Relaxed structures from a DFT study of the coincidence interface of Ir(111) with Ti(0001)

They can include metastable forms and reference structures, such as a clean host or a free molecule. Learned potentials proposed many of the starting structures, and made any amorphous part.

A slab (Ir61Ti52), relaxed in r2SCAN with the first 13 atoms held:
113
Lattice="10.8748 0 0 -5.4374 9.4178 0 0 0 28.8294" pbc="T T F"
Ti 9.194 0.492 22.829
Ti 1.247 1.216 22.829
Ti 4.175 1.941 22.829
Ti 7.103 2.665 22.829
Ti -0.844 3.39 22.829
Ti 2.084 4.114 22.829
Ti 5.011 4.838 22.829
Ti -2.936 5.563 22.829
Ti -0.008 6.287 22.829
Ti 2.92 7.012 22.829
Ti 5.848 7.736 22.829
Ti -2.099 8.461 22.829
Ti 0.829 9.185 22.829
Ir 5.738 1.872 7.532
Ir 8.472 1.88 7.532
Ir -1.049 4.241 7.538
Ir 4.377 4.235 7.538
Ir 7.098 4.243 7.532
Ir 1.668 8.937 7.538
Ir 0.301 1.875 7.561
Ir 3.024 1.866 7.561
Ir 1.654 4.238 7.561
Ir -2.425 6.596 7.561
Ir 0.315 6.597 7.561
Ir 3.027 6.578 7.561
Ir 5.75 6.588 7.561
Ir -3.772 8.944 7.565
Ir -1.056 8.95 7.561
Ir 4.396 8.95 7.561
Ir 1.657 1.092 9.746
Ir 4.381 1.101 9.739
Ir 7.103 1.089 9.684
Ir 9.818 1.09 9.739
Ir 0.301 3.445 9.723
Ir 3.019 3.447 9.704
Ir 5.738 3.453 9.684
Ir 8.467 3.453 9.684
Ir -1.053 5.811 9.704
Ir 1.665 5.804 9.728
Ir 4.391 5.802 9.723
Ir 7.109 5.804 9.739
Ir -2.412 8.168 9.746
Ir 0.305 8.166 9.723
Ir 3.03 8.155 9.704
Ir 5.751 8.154 9.746
Ir 7.103 2.665 11.826
Ir 5.747 0.297 11.902
Ir 8.465 0.284 11.864
Ir -1.043 2.675 11.902
Ir 4.36 2.676 11.864
Ir -2.391 5.035 11.864
Ir 0.311 5.039 11.91
Ir 3.005 5.014 11.91
Ir 5.73 5.023 11.902
Ir 1.68 7.36 11.91
Ir 0.286 0.312 11.961
Ir 3.036 0.327 11.961
Ir 1.648 2.675 11.95
Ir -3.764 7.356 11.961
Ir -1.036 7.384 11.95
Ir 4.384 7.354 11.95
Ir 7.289 1.16 14.071
Ir 5.706 3.256 14.071
Ir 8.313 3.579 14.071
Ir 0.238 1.874 14.204
Ir 3.083 2.036 14.214
Ir 1.527 4.249 14.178
Ir -2.307 6.461 14.214
Ir 3.081 6.463 14.178
Ir 5.782 6.533 14.204
Ir 0.387 6.702 14.178
Ir -3.772 8.944 14.217
Ir 4.22 8.916 14.214
Ir -1.025 9.005 14.204
Ti 3.833 4.142 15.48
Ti -0.858 4.758 15.48
Ti 2.021 8.513 15.48
Ti 5.553 1.378 15.785
Ti 8.992 1.967 15.785
Ti 6.763 4.651 15.785
Ti 0.091 0.045 16.278
Ti 2.902 0.63 16.278
Ti 1.167 2.842 16.304
Ti 1.665 5.804 16.32
Ti 4.48 6.854 16.304
Ti -3.435 7.321 16.278
Ti -0.651 7.717 16.304
Ti 7.103 2.665 18.326
Ti -0.864 3.343 18.261
Ti 5.062 4.844 18.261
Ti 0.799 9.226 18.261
Ti 9.116 0.461 18.362
Ti 4.188 2.024 18.362
Ti -2.87 5.51 18.362
Ti 1.254 1.201 18.517
Ti 2.255 4.178 18.452
Ti -0.038 6.107 18.452
Ti 2.779 7.128 18.452
Ti 5.858 7.749 18.517
Ti -2.115 8.463 18.517
Ti 10.818 0.018 20.737
Ti 2.953 0.771 20.737
Ti 5.859 1.459 20.662
Ti 8.769 2.191 20.662
Ti 0.8 2.969 20.711
Ti 3.798 3.606 20.68
Ti 6.68 4.345 20.662
Ti -1.305 5.057 20.68
Ti 4.554 6.473 20.711
Ti -3.337 7.206 20.737
Ti -0.358 7.972 20.711
Ti 2.503 8.75 20.68
Ti 1.665 5.804 20.767

A slab (Ir64Ti52), relaxed in r2SCAN with the first 13 atoms held:
116
Lattice="10.8748 0 0 -5.4374 9.4178 0 0 0 28.8294" pbc="T T F"
Ti 9.207 0.494 22.829
Ti 1.26 1.218 22.829
Ti 4.188 1.942 22.829
Ti 7.116 2.667 22.829
Ti -0.831 3.391 22.829
Ti 2.097 4.116 22.829
Ti 5.025 4.84 22.829
Ti -2.922 5.565 22.829
Ti 0.005 6.289 22.829
Ti 2.933 7.014 22.829
Ti 5.861 7.738 22.829
Ti -2.086 8.462 22.829
Ti 0.842 9.187 22.829
Ir 1.471 1.947 7.305
Ir 4.188 1.942 7.303
Ir 6.903 1.942 7.304
Ir 9.627 1.945 7.302
Ir 0.114 4.301 7.312
Ir 2.832 4.294 7.304
Ir 5.55 4.294 7.305
Ir 8.267 4.292 7.312
Ir 4.188 6.649 7.297
Ir 6.908 6.649 7.302
Ir -1.255 6.653 7.312
Ir 1.467 6.652 7.302
Ir -2.607 9.01 7.304
Ir 0.106 9.005 7.305
Ir 2.827 9.007 7.297
Ir 5.549 9.007 7.297
Ir 0.13 1.159 9.462
Ir 2.834 1.158 9.478
Ir 5.545 1.162 9.478
Ir 8.278 1.159 9.463
Ir -1.237 3.511 9.474
Ir 1.481 3.519 9.479
Ir 4.185 3.507 9.478
Ir 6.907 3.499 9.479
Ir 5.539 5.848 9.462
Ir -2.616 5.857 9.474
Ir 0.105 5.877 9.474
Ir 2.821 5.876 9.463
Ir -3.973 8.21 9.463
Ir -1.261 8.227 9.479
Ir 1.458 8.237 9.462
Ir 4.188 8.221 9.458
Ir 9.667 0.381 11.636
Ir 5.534 7.396 11.636
Ir 2.801 7.468 11.636
Ir 1.487 0.349 11.665
Ir 4.194 0.367 11.686
Ir 6.919 0.4 11.665
Ir 0.13 2.742 11.663
Ir 2.821 2.725 11.686
Ir 5.55 2.735 11.686
Ir 8.298 2.73 11.667
Ir -1.249 5.082 11.67
Ir 1.451 5.108 11.667
Ir 4.159 5.079 11.665
Ir 6.91 5.056 11.663
Ir -2.622 7.407 11.667
Ir 0.087 7.446 11.663
Ir 9.73 1.925 13.939
Ir 6.839 6.569 13.939
Ir 4.103 6.658 13.864
Ir 1.432 6.751 13.939
Ir 5.584 8.928 13.864
Ir 2.877 9.076 13.864
Ir 1.526 1.884 13.95
Ir 4.188 1.942 14.019
Ir 6.926 1.963 13.976
Ir 0.134 4.342 13.972
Ir 2.801 4.303 13.976
Ir 5.469 4.277 13.95
Ir 8.293 4.253 13.972
Ir -1.301 6.65 13.972
Ir -2.6 8.979 13.976
Ir 0.132 9.084 13.95
Ti 10.734 0.201 16.109
Ti 2.895 0.833 16.133
Ti 5.795 1.377 16.133
Ti 8.605 2.212 16.083
Ti 0.74 2.936 16.062
Ti 3.874 3.617 16.133
Ti 6.772 4.432 16.062
Ti -1.249 5.082 16.088
Ti 1.746 5.633 16.083
Ti 4.844 6.562 16.109
Ti -3.224 7.401 16.083
Ti -0.386 7.878 16.062
Ti 2.424 8.482 16.109
Ti 9.139 0.492 18.349
Ti -0.866 3.364 18.327
Ti -2.929 5.609 18.327
Ti 0.047 6.273 18.327
Ti 2.969 6.955 18.349
Ti 5.894 7.798 18.349
Ti 1.241 1.23 18.376
Ti 4.188 1.942 18.401
Ti 7.072 2.707 18.371
Ti 2.084 4.057 18.371
Ti 5.045 4.851 18.376
Ti -2.029 8.481 18.371
Ti 0.841 9.164 18.376
Ti -0.008 0.017 20.708
Ti 2.921 0.736 20.719
Ti 5.867 1.449 20.719
Ti 8.785 2.172 20.711
Ti 0.841 2.916 20.714
Ti 3.776 3.643 20.719
Ti 6.705 4.354 20.714
Ti -1.249 5.082 20.703
Ti 1.691 5.808 20.711
Ti 4.619 6.539 20.708
Ti -3.349 7.264 20.711
Ti -0.419 7.974 20.714
Ti 2.516 8.689 20.708

A slab (Ir63Ti52), relaxed in r2SCAN with the first 13 atoms held:
115
Lattice="10.8748 0 0 -5.4374 9.4178 0 0 0 28.8294" pbc="T T F"
Ti 9.178 0.472 22.829
Ti 1.231 1.197 22.829
Ti 4.158 1.921 22.829
Ti 7.086 2.646 22.829
Ti -0.861 3.37 22.829
Ti 2.067 4.095 22.829
Ti 4.995 4.819 22.829
Ti -2.952 5.543 22.829
Ti -0.024 6.268 22.829
Ti 2.904 6.992 22.829
Ti 5.831 7.717 22.829
Ti -2.116 8.441 22.829
Ti 0.812 9.166 22.829
Ir 1.331 0.773 7.33
Ir 4.057 0.769 7.331
Ir 6.773 0.78 7.331
Ir 9.494 0.771 7.33
Ir -0.021 3.122 7.326
Ir 2.699 3.126 7.331
Ir 5.413 3.129 7.335
Ir 8.135 3.134 7.331
Ir -1.394 5.48 7.334
Ir 1.343 5.476 7.334
Ir 4.048 5.483 7.331
Ir 6.768 5.481 7.331
Ir -2.75 7.838 7.326
Ir -0.021 7.848 7.334
Ir 2.699 7.844 7.326
Ir 5.414 7.842 7.33
Ir 1.334 2.326 9.498
Ir 4.064 2.336 9.505
Ir 6.774 2.356 9.505
Ir 9.489 2.352 9.5
Ir -0.028 4.692 9.482
Ir 2.692 4.678 9.499
Ir 5.402 4.693 9.505
Ir 8.116 4.711 9.499
Ir 4.048 7.047 9.5
Ir -1.387 7.06 9.482
Ir 1.343 7.052 9.482
Ir 6.758 7.063 9.498
Ir -2.735 9.405 9.5
Ir -0.005 9.415 9.499
Ir 2.711 9.415 9.498
Ir 5.413 9.407 9.51
Ir -0.044 1.561 11.709
Ir 2.726 1.558 11.698
Ir 5.435 1.576 11.713
Ir 8.117 1.587 11.698
Ir -1.419 3.947 11.681
Ir 1.327 3.878 11.67
Ir 4.058 3.886 11.713
Ir 6.747 3.923 11.713
Ir 2.683 6.221 11.681
Ir 5.396 6.241 11.698
Ir -2.769 6.293 11.67
Ir -0.024 6.268 11.651
Ir -4.091 8.639 11.709
Ir -1.337 8.636 11.681
Ir 1.37 8.633 11.67
Ir 4.062 8.604 11.709
Ir 1.272 5.408 13.878
Ir -1.417 5.575 13.878
Ir 0.072 7.821 13.878
Ir 1.311 0.773 13.995
Ir 4.135 0.772 13.966
Ir 6.859 0.757 13.963
Ir 9.504 0.754 13.995
Ir -0.128 3.124 13.99
Ir 2.637 3.062 13.963
Ir 8.093 3.2 13.966
Ir 4.012 5.414 13.966
Ir 6.744 5.566 13.963
Ir 2.751 7.75 13.99
Ir -2.695 7.93 13.99
Ir 5.424 7.858 13.995
Ti 5.712 1.426 16.047
Ti 3.789 3.721 16.047
Ti 6.738 4.239 16.047
Ti 2.814 0.777 16.079
Ti 8.75 2.054 16.079
Ti 0.977 2.943 16.131
Ti -1.185 4.84 16.119
Ti 1.793 5.977 16.119
Ti 4.676 6.555 16.079
Ti -3.404 7.063 16.131
Ti -0.681 7.987 16.119
Ti 2.354 8.797 16.131
Ti 5.413 9.407 16.147
Ti 4.124 1.948 18.315
Ti 7.081 2.602 18.315
Ti 5.035 4.836 18.315
Ti -0.024 6.268 18.332
Ti 9.163 0.458 18.396
Ti 1.225 1.217 18.396
Ti -0.857 3.305 18.382
Ti 2.093 4.141 18.351
Ti -2.925 5.498 18.351
Ti 2.958 7.028 18.382
Ti 5.851 7.711 18.396
Ti -2.173 8.47 18.382
Ti 0.759 9.165 18.351
Ti 2.914 0.708 20.715
Ti 5.83 1.439 20.705
Ti 8.759 2.175 20.715
Ti 0.82 2.893 20.718
Ti 3.741 3.613 20.705
Ti 6.668 4.334 20.705
Ti -1.265 5.061 20.71
Ti 1.642 5.797 20.71
Ti 4.567 6.503 20.715
Ti -3.369 7.225 20.718
Ti -0.449 7.946 20.71
Ti 2.477 8.686 20.718
Ti 5.413 9.407 20.723

A slab (Ir64Ti52), relaxed in r2SCAN with the first 13 atoms held:
116
Lattice="10.8748 0 0 -5.4374 9.4178 0 0 0 28.8294" pbc="T T F"
Ti 9.213 0.485 22.829
Ti 1.266 1.21 22.829
Ti 4.194 1.934 22.829
Ti 7.122 2.659 22.829
Ti -0.825 3.383 22.829
Ti 2.103 4.108 22.829
Ti 5.031 4.832 22.829
Ti -2.916 5.557 22.829
Ti 0.012 6.281 22.829
Ti 2.939 7.005 22.829
Ti 5.867 7.73 22.829
Ti -2.08 8.454 22.829
Ti 0.848 9.179 22.829
Ir 1.368 0.786 7.309
Ir 4.09 0.784 7.312
Ir 6.81 0.793 7.313
Ir 9.53 0.786 7.309
Ir 0.014 3.137 7.306
Ir 2.734 3.138 7.313
Ir 5.449 3.142 7.317
Ir 8.17 3.143 7.312
Ir -1.351 5.496 7.305
Ir 1.373 5.493 7.305
Ir 4.087 5.498 7.312
Ir 6.803 5.494 7.313
Ir -2.712 7.85 7.306
Ir 0.013 7.854 7.305
Ir 2.733 7.855 7.306
Ir 5.449 7.854 7.309
Ir 0.012 0.002 9.485
Ir 2.736 -0.001 9.478
Ir 5.468 0.005 9.473
Ir 8.184 0.009 9.479
Ir 1.369 2.34 9.479
Ir 4.094 2.347 9.482
Ir -1.348 2.364 9.478
Ir 6.815 2.365 9.482
Ir -2.719 4.727 9.473
Ir 0.007 4.706 9.463
Ir 2.723 4.693 9.473
Ir 5.439 4.713 9.482
Ir -4.08 7.076 9.479
Ir -1.35 7.073 9.463
Ir 1.378 7.064 9.463
Ir 4.084 7.062 9.478
Ir 0.012 6.281 11.627
Ir -0.008 1.572 11.687
Ir 2.749 1.565 11.681
Ir 5.468 1.581 11.679
Ir 8.165 1.592 11.681
Ir 1.358 3.888 11.656
Ir 4.088 3.906 11.679
Ir 6.792 3.939 11.679
Ir -1.379 3.957 11.659
Ir 2.72 6.239 11.659
Ir -2.734 6.311 11.656
Ir 5.433 6.269 11.681
Ir -1.306 8.648 11.659
Ir 1.41 8.644 11.656
Ir 4.099 8.619 11.687
Ir -4.057 8.652 11.687
Ir -0.073 3.136 13.944
Ir 1.305 5.434 13.857
Ir -1.369 5.585 13.857
Ir 0.099 7.825 13.857
Ir 2.777 7.78 13.944
Ir -2.67 7.927 13.944
Ir 1.339 0.784 13.981
Ir 4.174 0.756 13.973
Ir 6.887 0.789 13.975
Ir 9.546 0.761 13.981
Ir 2.692 3.073 13.975
Ir 5.449 3.142 14
Ir 8.153 3.23 13.973
Ir 4.02 5.439 13.973
Ir 6.768 5.564 13.975
Ir 5.462 7.88 13.981
Ti 0.012 0.002 16.142
Ti 2.849 0.784 16.079
Ti 5.739 1.472 16.1
Ti 8.791 2.069 16.079
Ti 1.012 2.967 16.102
Ti 3.858 3.725 16.1
Ti 6.75 4.228 16.1
Ti -1.164 4.849 16.104
Ti 1.84 5.979 16.104
Ti 4.707 6.572 16.079
Ti -3.358 7.072 16.102
Ti -0.641 8.015 16.104
Ti 2.381 8.804 16.102
Ti 4.153 1.954 18.341
Ti 7.125 2.613 18.341
Ti 5.069 4.858 18.341
Ti 0.012 6.281 18.318
Ti 9.19 0.46 18.391
Ti 1.256 1.243 18.391
Ti -0.826 3.315 18.376
Ti 2.102 4.157 18.354
Ti -2.873 5.533 18.354
Ti 2.999 7.038 18.376
Ti 5.901 7.723 18.391
Ti -2.138 8.489 18.376
Ti 0.806 9.153 18.354
Ti 0.012 0.002 20.719
Ti 2.94 0.716 20.718
Ti 5.864 1.446 20.709
Ti 8.804 2.182 20.718
Ti 0.857 2.904 20.717
Ti 3.773 3.63 20.709
Ti 6.71 4.349 20.709
Ti -1.226 5.072 20.707
Ti 1.678 5.814 20.707
Ti 4.602 6.527 20.718
Ti -3.336 7.237 20.717
Ti -0.417 7.957 20.707
Ti 2.514 8.702 20.717

A periodic cell (Ir96Ti52), relaxed in r2SCAN with the first 29 atoms held:
148
Lattice="10.8748 0 0 -5.4374 9.4178 0 -5.4374 3.1393 22.3239" pbc="T T T"
Ir -5.439 9.423 1.044
Ir -1.441 2.354 1.066
Ir 1.269 2.393 1.072
Ir 4.111 2.365 1.067
Ir 6.774 2.387 1.067
Ir 2.683 4.635 1.106
Ir 5.423 4.682 1.067
Ir -2.771 4.784 1.106
Ir 4.122 7.002 1.066
Ir -4.007 7.129 1.072
Ir 2.733 9.33 1.072
Ir 0.084 9.433 1.106
Ir -2.685 9.496 1.066
Ir -0.092 4.742 1.193
Ir 1.379 6.976 1.193
Ir -1.292 7.133 1.193
Ti -0.001 6.284 21.234
Ti -1.006 3.313 21.282
Ti 2.099 4.225 21.298
Ti -5.723 4.814 21.27
Ti -2.835 5.495 21.298
Ti 3.074 6.9 21.282
Ti -4.778 7.693 21.278
Ti -2.073 8.639 21.282
Ti 0.732 9.132 21.298
Ti -7.268 9.715 21.278
Ti -4.271 10.861 21.278
Ti -1.306 11.482 21.27
Ti -9.288 11.973 21.27
Ir -0.02 1.565 3.363
Ir 2.7 1.582 3.363
Ir 5.457 1.574 3.362
Ir 8.158 1.556 3.363
Ir -1.403 3.921 3.388
Ir 1.317 3.914 3.386
Ir 4.065 3.911 3.362
Ir 6.785 3.948 3.362
Ir -2.713 6.327 3.386
Ir -0.001 6.284 3.421
Ir 2.746 6.252 3.388
Ir 5.451 6.296 3.363
Ir 1.392 8.61 3.386
Ir 4.095 8.628 3.363
Ir -4.079 8.659 3.363
Ir -1.348 8.679 3.388
Ir 1.354 0.798 5.578
Ir 4.078 0.804 5.584
Ir 6.797 0.787 5.585
Ir -0.019 3.137 5.583
Ir 2.713 3.144 5.585
Ir 5.436 3.145 5.587
Ir 8.142 3.139 5.584
Ir -4.078 5.503 5.585
Ir -1.37 5.501 5.592
Ir 1.36 5.49 5.592
Ir 4.088 5.49 5.584
Ir 2.732 7.842 5.583
Ir -5.43 7.853 5.578
Ir -2.717 7.872 5.583
Ir 0.005 7.86 5.592
Ir 4.072 10.201 5.578
Ir 1.356 2.346 7.797
Ir -1.363 2.363 7.796
Ir 4.081 2.352 7.803
Ir 6.8 2.367 7.803
Ir -2.735 4.726 7.798
Ir -0.008 4.708 7.789
Ir 2.715 4.695 7.798
Ir 5.427 4.715 7.803
Ir -4.091 7.077 7.797
Ir -1.363 7.078 7.789
Ir 1.367 7.066 7.789
Ir 4.075 7.065 7.796
Ir -5.439 9.423 7.794
Ir -2.716 9.423 7.796
Ir 0.016 9.43 7.798
Ir 2.73 9.429 7.797
Ir -0.023 1.575 10.019
Ir 2.735 1.568 10.018
Ir 5.454 1.585 10.018
Ir 8.152 1.594 10.018
Ir 1.345 3.889 9.993
Ir 4.076 3.908 10.018
Ir 6.777 3.94 10.018
Ir -1.395 3.957 9.995
Ir 2.71 6.241 9.995
Ir -2.749 6.316 9.993
Ir -0.001 6.284 9.96
Ir 5.421 6.272 10.018
Ir 1.4 8.647 9.993
Ir 4.087 8.619 10.019
Ir -4.068 8.657 10.019
Ir -1.32 8.654 9.995
Ir 1.289 5.434 12.188
Ir -1.382 5.591 12.188
Ir 0.089 7.826 12.188
Ir -0.087 3.135 12.275
Ir 2.682 3.072 12.315
Ir 5.436 3.145 12.337
Ir -2.736 3.238 12.31
Ir 4.003 5.438 12.31
Ir -4.125 5.566 12.315
Ir 2.768 7.784 12.275
Ir -5.426 7.886 12.314
Ir -2.685 7.932 12.275
Ir -6.777 10.18 12.314
Ir -4.114 10.203 12.314
Ir -1.272 10.175 12.31
Ir 1.438 10.214 12.315
Ti -2.102 2.064 14.406
Ti 1.003 2.977 14.423
Ti 3.848 3.734 14.435
Ti -4.135 4.225 14.435
Ti -1.169 4.846 14.426
Ti 1.828 5.991 14.426
Ti 4.704 6.574 14.406
Ti -3.367 7.067 14.423
Ti -0.663 8.014 14.426
Ti 2.36 8.807 14.423
Ti -2.606 10.213 14.406
Ti 0.282 10.893 14.435
Ti -5.439 9.423 14.472
Ti -0.001 6.284 16.647
Ti -3.763 2.606 16.689
Ti -0.85 3.316 16.718
Ti 2.082 4.16 16.688
Ti 5.064 4.865 16.689
Ti -2.883 5.541 16.688
Ti 2.993 7.033 16.718
Ti -4.979 7.744 16.743
Ti -2.147 8.502 16.718
Ti 0.796 9.15 16.688
Ti -7.123 9.864 16.743
Ti -4.215 10.661 16.743
Ti -1.306 11.38 16.689
Ti 0.847 2.973 18.986
Ti 3.76 3.683 19.016
Ti -4.135 4.327 19.016
Ti -1.226 5.046 18.962
Ti 1.683 5.843 18.962
Ti -6.236 6.557 19.017
Ti -3.293 7.205 18.986
Ti -0.462 7.963 18.962
Ti 2.442 8.674 18.986
Ti -2.558 10.166 19.017
Ti 0.37 10.842 19.016
Ti -7.523 11.547 19.017
Ti -5.439 9.423 19.058

A periodic cell (Ir95Ti52), relaxed in r2SCAN with the first 29 atoms held:
147
Lattice="10.8748 0 0 -5.4374 9.4178 0 -5.4374 3.1393 22.3239" pbc="T T T"
Ir -5.439 9.423 1.044
Ir -1.441 2.354 1.066
Ir 1.269 2.392 1.072
Ir 4.111 2.364 1.067
Ir 6.774 2.387 1.067
Ir 2.682 4.635 1.106
Ir 5.423 4.682 1.067
Ir -2.771 4.783 1.106
Ir 4.121 7.001 1.066
Ir -4.007 7.129 1.072
Ir 2.733 9.329 1.072
Ir 0.084 9.432 1.106
Ir -2.685 9.495 1.066
Ir -0.092 4.741 1.193
Ir 1.379 6.976 1.193
Ir -1.292 7.133 1.193
Ti -0.002 6.283 21.234
Ti -1.006 3.312 21.282
Ti 2.099 4.224 21.298
Ti -5.723 4.814 21.27
Ti -2.835 5.494 21.298
Ti 3.074 6.9 21.282
Ti -4.778 7.693 21.278
Ti -2.073 8.639 21.282
Ti 0.732 9.132 21.298
Ti -7.268 9.715 21.278
Ti -4.272 10.86 21.278
Ti -1.306 11.481 21.27
Ti -9.289 11.973 21.27
Ir -0.019 1.573 3.375
Ir 2.702 1.583 3.364
Ir 5.457 1.574 3.362
Ir 8.155 1.557 3.364
Ir -1.403 3.92 3.388
Ir 1.317 3.916 3.388
Ir 4.065 3.911 3.362
Ir 6.785 3.947 3.362
Ir -2.712 6.325 3.388
Ir -0.002 6.283 3.425
Ir 2.746 6.251 3.388
Ir 5.451 6.293 3.364
Ir 1.389 8.61 3.388
Ir 4.086 8.623 3.375
Ir -4.072 8.654 3.375
Ir -1.348 8.679 3.388
Ir 1.353 0.798 5.574
Ir 4.078 0.802 5.586
Ir -0.02 3.142 5.592
Ir 2.712 3.147 5.589
Ir 5.436 3.144 5.589
Ir 8.143 3.139 5.586
Ir -4.075 5.502 5.589
Ir -1.364 5.504 5.599
Ir 1.354 5.494 5.599
Ir 4.086 5.491 5.586
Ir 2.729 7.838 5.592
Ir -5.429 7.853 5.574
Ir -2.713 7.871 5.592
Ir 0.004 7.853 5.599
Ir 1.358 10.202 5.589
Ir 4.071 10.199 5.574
Ir -1.358 2.364 7.792
Ir 1.355 2.35 7.794
Ir 4.082 2.353 7.806
Ir 6.798 2.367 7.806
Ir -2.719 4.732 7.802
Ir -0.005 4.727 7.833
Ir 2.701 4.706 7.802
Ir 5.427 4.712 7.806
Ir -4.086 7.075 7.794
Ir -1.347 7.065 7.833
Ir 1.348 7.058 7.833
Ir 4.071 7.068 7.792
Ir -5.439 9.423 7.789
Ir -2.718 9.418 7.792
Ir 0.013 9.412 7.802
Ir 2.726 9.424 7.794
Ir -0.02 1.576 10.01
Ir 2.74 1.559 10.018
Ir 5.46 1.581 10.029
Ir 8.156 1.602 10.018
Ir -1.392 3.945 9.972
Ir 1.361 3.881 9.987
Ir 4.07 3.905 10.029
Ir 6.778 3.947 10.029
Ir 2.719 6.249 9.972
Ir -2.763 6.305 9.987
Ir 5.411 6.271 10.018
Ir 4.084 8.621 10.01
Ir -4.069 8.653 10.01
Ir -1.332 8.657 9.972
Ir 1.398 8.664 9.987
Ir 1.246 5.508 12.038
Ir -1.297 5.591 12.038
Ir 0.046 7.751 12.038
Ir 2.681 3.074 12.34
Ir 5.436 3.144 12.332
Ir -2.737 3.231 12.315
Ir -0.063 3.165 12.251
Ir 4.009 5.441 12.315
Ir -4.122 5.565 12.34
Ir 2.73 7.789 12.251
Ir -5.436 7.881 12.307
Ir -2.672 7.896 12.251
Ir -6.776 10.191 12.307
Ir -4.105 10.197 12.307
Ir -1.277 10.178 12.315
Ir 1.437 10.211 12.34
Ti -1.284 4.839 14.31
Ti 1.89 5.895 14.31
Ti -0.611 8.116 14.31
Ti -2.122 2.054 14.416
Ti 0.953 2.952 14.434
Ti 3.853 3.713 14.444
Ti -4.155 4.231 14.444
Ti 4.721 6.562 14.416
Ti -3.363 7.122 14.434
Ti 2.406 8.775 14.434
Ti -2.604 10.234 14.416
Ti 0.297 10.907 14.444
Ti -5.439 9.423 14.457
Ti -0.002 6.283 16.546
Ti -3.767 2.607 16.7
Ti -0.867 3.354 16.691
Ti 2.082 4.158 16.67
Ti 5.065 4.861 16.7
Ti -2.884 5.542 16.67
Ti 2.969 6.999 16.691
Ti -4.985 7.756 16.735
Ti -2.106 8.498 16.691
Ti 0.798 9.151 16.67
Ti -7.109 9.863 16.735
Ti -4.223 10.649 16.735
Ti -1.303 11.383 16.7
Ti -1.21 5.067 18.943
Ti 1.656 5.845 18.943
Ti -0.45 7.938 18.943
Ti 0.845 2.968 18.978
Ti 3.755 3.687 19.014
Ti -4.128 4.328 19.014
Ti -6.242 6.558 19.012
Ti -3.296 7.208 18.978
Ti 2.446 8.675 18.978
Ti -2.556 10.159 19.012
Ti 0.368 10.835 19.014
Ti -7.518 11.551 19.012
Ti -5.439 9.423 19.061
